Relaxed point defects in Tl2MgCl8 (C2/m)

Each is one defect in a periodic cell, named by the atoms that it adds and removes. Nearby atoms may have rearranged, and its site needn't be the most stable one. Unless it was free, the lattice is the bulk crystal's, which may come from another functional.

Tl in place of one Cl atom (Cl39Mg5Tl11, charge +4), relaxed in r2SCAN+rVV10:
55
Lattice="-8.0947 3.903 5.9857 -10.4675 0 -5.9801 -6.1874 -11.7089 0.0019" pbc="T T T"
Cl -15.62 -7.806 -4.634
Cl -12.507 -6.185 -4.501
Cl -12.364 -1.747 -4.5
Mg -11.467 -7.776 -2.972
Mg -11.632 -0.004 -2.954
Tl -5.242 0 -2.978
Cl -16.577 -9.925 -1.743
Cl -7.367 -7.652 -1.659
Cl -16.548 -5.77 -1.682
Cl -19.729 -4.034 -1.561
Cl -4.289 -1.954 -1.561
Cl -13.621 0.079 -1.577
Cl -10.437 -9.767 -1.532
Cl -13.445 -7.988 -1.495
Cl -10.462 -6.146 -1.456
Cl -13.499 -3.95 -1.501
Cl -7.313 -3.709 -1.55
Cl -16.691 -2.212 -1.481
Cl -10.52 -1.678 -1.525
Cl -7.384 0.019 -1.468
Cl -19.71 -7.836 -1.384
Cl -16.639 2.178 -1.363
Tl -6.365 -9.469 -0.25
Tl -18.496 -5.879 -0.195
Tl -18.728 1.659 -0.203
Tl -12.344 1.934 -0.207
Tl -6.235 -5.889 -0.025
Tl -12.406 -5.735 0.036
Tl -12.48 -2.099 -0.03
Tl -18.632 -1.941 0.012
Tl -12.491 -9.732 0.23
Tl -6.374 -1.942 0.188
Cl -8.1 -9.975 1.435
Cl -17.434 -7.836 1.438
Cl -8.194 -5.64 1.443
Cl -14.45 -1.647 1.417
Cl -17.6 -0.041 1.435
Cl -5.13 -0.012 1.36
Cl -14.346 -6.094 1.528
Cl -17.571 -4.103 1.537
Cl -11.363 -3.85 1.488
Cl -5.147 -3.818 1.535
Cl -11.434 0.164 1.488
Cl -11.305 -7.866 1.619
Cl -20.557 -5.897 1.573
Cl -14.405 1.998 1.559
Cl -8.33 -2.09 1.652
Cl -8.256 2.043 1.723
Mg -13.442 -0.031 2.948
Mg -7.209 -3.929 2.976
Mg -13.353 -7.801 3.062
Cl -15.417 -7.806 4.439
Cl -12.399 -1.655 4.438
Cl -9.364 -0.146 4.445
Cl -12.358 -6.074 4.566

Tl in place of one Cl atom (Cl39Mg5Tl11, charge -2), loosely relaxed in r2SCAN+rVV10:
55
Lattice="-8.0947 3.903 5.9857 -10.4675 0 -5.9801 -6.1874 -11.7089 0.0019" pbc="T T T"
Cl -15.493 -7.632 -4.68
Cl -12.521 -2.166 -4.626
Cl -12.382 -5.93 -4.365
Cl -9.628 -0.245 -4.413
Cl -12.511 -9.449 -4.271
Cl -18.493 -9.899 -3.488
Mg -11.813 -0.471 -3.137
Mg -11.373 -7.707 -2.941
Mg -17.616 -3.973 -2.93
Tl -15.661 -9.5 -2.475
Cl -7.519 -7.225 -1.815
Cl -13.657 -0.428 -1.561
Cl -16.486 2.017 -1.604
Cl -10.285 -9.491 -1.495
Cl -13.345 -7.723 -1.455
Cl -16.648 -5.764 -1.502
Cl -19.65 -3.906 -1.476
Cl -7.277 -3.707 -1.537
Cl -16.578 -2.225 -1.492
Cl -4.216 -2.009 -1.516
Cl -10.427 -1.583 -1.463
Cl -19.846 -7.579 -1.393
Cl -10.447 -5.928 -1.412
Cl -7.182 0.039 -1.424
Cl -13.437 -3.909 -1.316
Tl -6.869 -9.66 -0.308
Tl -11.97 1.985 -0.201
Tl -6.288 -5.93 -0.101
Tl -18.488 1.785 -0.116
Tl -12.195 -9.843 0.043
Tl -18.55 -1.931 0.023
Tl -18.669 -6.051 0.108
Tl -12.395 -1.943 0.138
Tl -6.116 -1.911 0.069
Tl -12.332 -5.689 0.203
Cl -17.389 -0.035 1.396
Cl -8.042 2.046 1.444
Cl -14.378 -6.141 1.505
Cl -8.187 -5.64 1.542
Cl -4.929 -0.016 1.469
Cl -14.196 1.767 1.476
Cl -11.235 -7.839 1.577
Cl -17.512 -3.911 1.55
Cl -5.134 -3.921 1.602
Cl -11.249 -3.823 1.582
Cl -8.078 -2.076 1.595
Cl -17.447 -7.517 1.702
Cl -14.357 -1.779 1.657
Cl -11.189 -0.233 1.768
Mg -13.326 0.127 2.95
Mg -13.284 -7.858 3.049
Cl -9.239 3.361 4.161
Cl -12.432 -6.072 4.314
Cl -12.337 -1.589 4.525
Cl -9.123 -0.152 4.47

Tl in place of one Cl atom (Cl39Mg5Tl11, charge -4), loosely relaxed in r2SCAN+rVV10:
55
Lattice="-8.0947 3.903 5.9857 -10.4675 0 -5.9801 -6.1874 -11.7089 0.0019" pbc="T T T"
Cl -9.247 -0.216 -4.693
Cl -15.59 -7.663 -4.531
Cl -12.464 -5.875 -4.434
Cl -12.36 -1.804 -4.446
Cl -18.336 -9.958 -4.095
Mg -11.56 -7.711 -2.903
Mg -11.021 -0.204 -2.921
Tl -6.157 -0.168 -2.77
Cl -9.392 1.22 -1.885
Cl -7.219 -4.011 -1.67
Cl -13.67 -7.51 -1.629
Cl -10.225 -2.148 -1.608
Cl -13.047 -0.166 -1.552
Cl -10.645 -9.398 -1.509
Cl -19.917 -7.667 -1.461
Cl -10.501 -5.927 -1.531
Cl -19.74 -3.907 -1.493
Cl -16.616 -2.175 -1.507
Cl -16.741 -5.674 -1.448
Cl -13.504 -3.856 -1.445
Cl -7.428 -7.804 -1.321
Tl -18.67 1.833 -0.154
Tl -18.831 -5.98 -0.038
Tl -12.547 -5.828 0
Tl -6.292 -5.797 -0.048
Tl -12.235 -2.079 0.007
Tl -18.569 -1.893 0.023
Tl -11.527 2.169 -0.04
Tl -6.18 -9.602 0.122
Tl -13.015 -10.209 0.156
Tl -5.911 -1.592 0.272
Cl -17.412 0.015 1.327
Cl -14.257 1.515 1.325
Cl -20.837 -5.409 1.489
Cl -11.313 -4.071 1.457
Cl -14.284 -1.939 1.537
Cl -11.682 -7.754 1.556
Cl -14.557 -5.788 1.575
Cl -8.214 -5.771 1.582
Cl -17.651 -3.826 1.564
Cl -11.149 -0.406 1.627
Cl -5.123 -4.093 1.692
Cl -8.31 -2.259 1.738
Cl -17.794 -7.225 1.86
Cl -8.921 2.43 1.891
Cl -4.769 0.316 1.959
Mg -13.264 -0.052 2.885
Mg -13.699 -7.675 2.95
Mg -7.222 -3.928 2.992
Cl -12.038 1.691 4.049
Cl -6.379 2.116 4.2
Cl -12.473 -5.971 4.411
Cl -12.353 -1.869 4.472
Cl -9.267 -0.133 4.506
Cl -15.539 -7.577 4.645

Tl in place of one Cl atom (Cl39Mg5Tl11, charge +1, atomic moments summing to 0.8 μB), loosely relaxed in r2SCAN+rVV10:
55
Lattice="-8.0947 3.903 5.9857 -10.4675 0 -5.9801 -6.1874 -11.7089 0.0019" pbc="T T T"
Cl -12.527 -2.007 -4.685
Cl -15.411 -7.856 -4.569
Cl -12.398 -6.131 -4.467
Cl -9.521 -0.094 -4.448
Cl -18.482 -9.89 -4.215
Mg -11.702 -0.344 -3.217
Mg -11.345 -7.873 -2.992
Mg -17.563 -3.915 -2.998
Tl -16.307 -8.723 -1.688
Cl -19.525 -7.6 -1.67
Cl -13.573 -0.154 -1.673
Cl -16.535 2.138 -1.557
Cl -10.344 -9.637 -1.501
Cl -13.352 -7.801 -1.529
Cl -10.356 -6.061 -1.547
Cl -16.456 -5.669 -1.499
Cl -19.585 -3.982 -1.542
Cl -13.35 -3.853 -1.478
Cl -16.59 -2.165 -1.509
Cl -4.309 -2.131 -1.529
Cl -10.437 -1.492 -1.498
Cl -7.307 -7.89 -1.355
Cl -7.35 -3.99 -1.432
Cl -7.334 0.093 -1.364
Tl -18.551 1.763 -0.145
Tl -6.158 -9.749 -0.001
Tl -6.171 -5.951 0.016
Tl -12.254 -5.693 0.009
Tl -18.576 -1.917 -0.028
Tl -6.231 -1.872 0.003
Tl -12.242 -9.862 0.085
Tl -18.505 -5.924 0.051
Tl -12.396 -1.966 0.056
Tl -13.048 2.045 0.105
Cl -17.345 -7.863 1.284
Cl -11.18 -3.816 1.438
Cl -17.539 -0.038 1.425
Cl -11.225 -7.79 1.548
Cl -14.231 -5.977 1.501
Cl -5.092 -3.923 1.547
Cl -14.406 -1.794 1.538
Cl -5.049 -0.054 1.497
Cl -8.091 2.166 1.517
Cl -20.455 -5.808 1.603
Cl -8.067 -5.774 1.613
Cl -17.428 -3.955 1.556
Cl -8.142 -2.14 1.555
Cl -11.465 0.067 1.567
Cl -14.773 1.779 1.942
Mg -13.269 -7.765 2.97
Mg -13.462 -0.028 3.043
Cl -15.328 -7.808 4.416
Cl -12.361 -1.814 4.438
Cl -9.175 -0.089 4.402
Cl -12.277 -6.036 4.471

Tl in place of one Cl atom (Cl39Mg5Tl11, charge +3, atomic moments summing to 0.8 μB), relaxed in r2SCAN+rVV10:
55
Lattice="-8.0947 3.903 5.9857 -10.4675 0 -5.9801 -6.1874 -11.7089 0.0019" pbc="T T T"
Cl -15.657 -7.805 -4.616
Cl -12.503 -6.091 -4.484
Cl -12.362 -1.764 -4.517
Mg -11.483 -7.743 -2.972
Tl -5.174 -0.001 -2.956
Mg -11.635 -0.041 -2.942
Cl -16.612 -9.971 -1.74
Cl -16.595 -5.725 -1.651
Cl -7.415 -7.65 -1.626
Cl -19.732 -3.984 -1.573
Cl -7.318 -3.772 -1.555
Cl -10.521 -1.741 -1.556
Cl -13.619 0.025 -1.578
Cl -13.475 -7.919 -1.487
Cl -10.487 -6.034 -1.502
Cl -13.542 -3.929 -1.476
Cl -16.69 -2.174 -1.502
Cl -4.264 -2.174 -1.463
Cl -10.421 -9.541 -1.433
Cl -19.741 -7.84 -1.431
Cl -16.635 2.211 -1.359
Cl -7.455 0.029 -1.31
Tl -6.395 -9.462 -0.239
Tl -18.557 -5.894 -0.172
Tl -18.728 1.65 -0.23
Tl -12.375 1.942 -0.186
Tl -6.25 -5.869 -0.016
Tl -12.425 -5.74 0.023
Tl -12.464 -2.093 -0.014
Tl -18.622 -1.957 0.017
Tl -12.453 -9.743 0.204
Tl -6.315 -1.933 0.155
Cl -17.311 -7.851 1.227
Cl -8.116 -10.007 1.446
Cl -17.574 -0.028 1.406
Cl -5.079 -0.012 1.385
Cl -20.565 -5.725 1.493
Cl -8.211 -5.65 1.463
Cl -17.567 -4.039 1.54
Cl -11.34 -3.871 1.476
Cl -14.439 -1.733 1.453
Cl -11.404 0.086 1.479
Cl -14.391 1.816 1.487
Cl -11.314 -7.813 1.626
Cl -14.35 -6.048 1.555
Cl -5.147 -3.863 1.56
Cl -8.285 -2.105 1.617
Cl -8.203 2.06 1.728
Mg -7.212 -3.918 2.977
Mg -13.42 -0.071 2.952
Mg -13.354 -7.777 3.053
Cl -15.429 -7.804 4.428
Cl -12.413 -1.77 4.425
Cl -9.351 -0.162 4.425
Cl -12.385 -6.048 4.573

Tl in place of one Cl atom (Cl39Mg5Tl11, charge -1, atomic moments summing to 0.8 μB), relaxed in r2SCAN+rVV10:
55
Lattice="-8.0947 3.903 5.9857 -10.4675 0 -5.9801 -6.1874 -11.7089 0.0019" pbc="T T T"
Cl -12.532 -2.151 -4.663
Cl -15.495 -7.669 -4.617
Cl -12.377 -5.961 -4.387
Cl -9.601 -0.233 -4.397
Cl -18.517 -9.916 -3.777
Mg -11.812 -0.476 -3.167
Mg -11.364 -7.753 -2.959
Mg -17.607 -3.99 -2.925
Tl -15.664 -9.505 -2.274
Cl -7.403 -7.559 -1.619
Cl -13.671 -0.402 -1.623
Cl -16.546 2.075 -1.633
Cl -10.321 -9.541 -1.47
Cl -13.344 -7.706 -1.457
Cl -19.862 -7.536 -1.453
Cl -10.381 -5.983 -1.465
Cl -16.631 -5.781 -1.509
Cl -19.641 -3.921 -1.486
Cl -7.305 -3.782 -1.543
Cl -16.581 -2.228 -1.494
Cl -4.269 -2.011 -1.531
Cl -10.442 -1.53 -1.461
Cl -13.391 -3.897 -1.359
Cl -7.229 0.059 -1.397
Tl -12.116 1.984 -0.254
Tl -6.488 -9.659 -0.108
Tl -6.253 -5.888 -0.074
Tl -18.51 1.77 -0.128
Tl -18.557 -1.933 0.003
Tl -12.223 -9.836 0.087
Tl -18.639 -6.057 0.104
Tl -12.269 -5.676 0.14
Tl -12.427 -1.932 0.123
Tl -6.148 -1.914 0.065
Cl -17.404 -0.031 1.378
Cl -8.112 2.144 1.441
Cl -14.295 -6.015 1.545
Cl -8.162 -5.682 1.53
Cl -11.204 -3.804 1.525
Cl -5.004 -0.018 1.502
Cl -14.274 1.769 1.461
Cl -11.251 -7.8 1.597
Cl -17.428 -7.585 1.644
Cl -17.496 -3.928 1.552
Cl -5.12 -3.922 1.601
Cl -8.095 -2.116 1.583
Cl -20.589 -5.59 1.703
Cl -14.395 -1.809 1.654
Cl -11.254 -0.196 1.738
Mg -13.38 0.124 2.928
Mg -13.329 -7.796 3.023
Cl -15.421 -8.083 4.321
Cl -12.384 -6.066 4.436
Cl -9.137 -0.119 4.436
Cl -12.356 -1.632 4.497

Tl in place of one Cl atom (Cl39Mg5Tl11, charge -3, atomic moments summing to 0.8 μB), loosely relaxed in r2SCAN+rVV10:
55
Lattice="-8.0947 3.903 5.9857 -10.4675 0 -5.9801 -6.1874 -11.7089 0.0019" pbc="T T T"
Cl -9.229 -0.221 -4.695
Cl -15.605 -7.658 -4.519
Cl -12.468 -5.869 -4.424
Cl -12.295 -1.849 -4.437
Cl -18.316 -9.98 -4.061
Mg -11.574 -7.72 -2.899
Mg -11.001 -0.248 -2.911
Tl -6.25 -0.098 -2.833
Cl -9.357 1.173 -1.866
Cl -13.676 -7.541 -1.608
Cl -7.203 -3.932 -1.611
Cl -10.239 -2.169 -1.553
Cl -13.045 -0.172 -1.55
Cl -10.709 -9.447 -1.506
Cl -19.903 -7.621 -1.473
Cl -10.505 -5.95 -1.52
Cl -16.713 -5.64 -1.464
Cl -19.719 -3.847 -1.548
Cl -16.641 -2.129 -1.526
Cl -13.513 -3.855 -1.42
Cl -7.466 -7.818 -1.303
Tl -18.615 1.825 -0.163
Tl -11.534 2.194 -0.092
Tl -18.792 -5.954 -0.049
Tl -12.543 -5.828 0.005
Tl -6.306 -5.83 -0.049
Tl -12.257 -2.075 0.038
Tl -18.582 -1.884 0.039
Tl -6.192 -9.611 0.125
Tl -6.919 1.481 0.126
Tl -5.902 -1.66 0.252
Cl -17.376 0.01 1.316
Cl -20.829 -5.392 1.445
Cl -14.205 1.538 1.356
Cl -11.686 -7.788 1.538
Cl -11.309 -4.05 1.474
Cl -14.552 -5.799 1.573
Cl -8.206 -5.702 1.583
Cl -5.117 -3.998 1.637
Cl -17.657 -3.839 1.556
Cl -8.194 -2.184 1.582
Cl -14.305 -1.922 1.552
Cl -11.159 -0.373 1.669
Cl -4.766 0.006 1.839
Cl -17.819 -7.246 1.862
Cl -8.919 2.421 1.891
Mg -13.687 -7.672 2.947
Mg -13.283 -0.066 2.903
Mg -7.194 -3.892 2.994
Cl -6.333 2.136 4.178
Cl -12.159 1.706 4.269
Cl -12.488 -5.952 4.42
Cl -12.37 -1.857 4.484
Cl -9.266 -0.098 4.505
Cl -15.527 -7.608 4.66
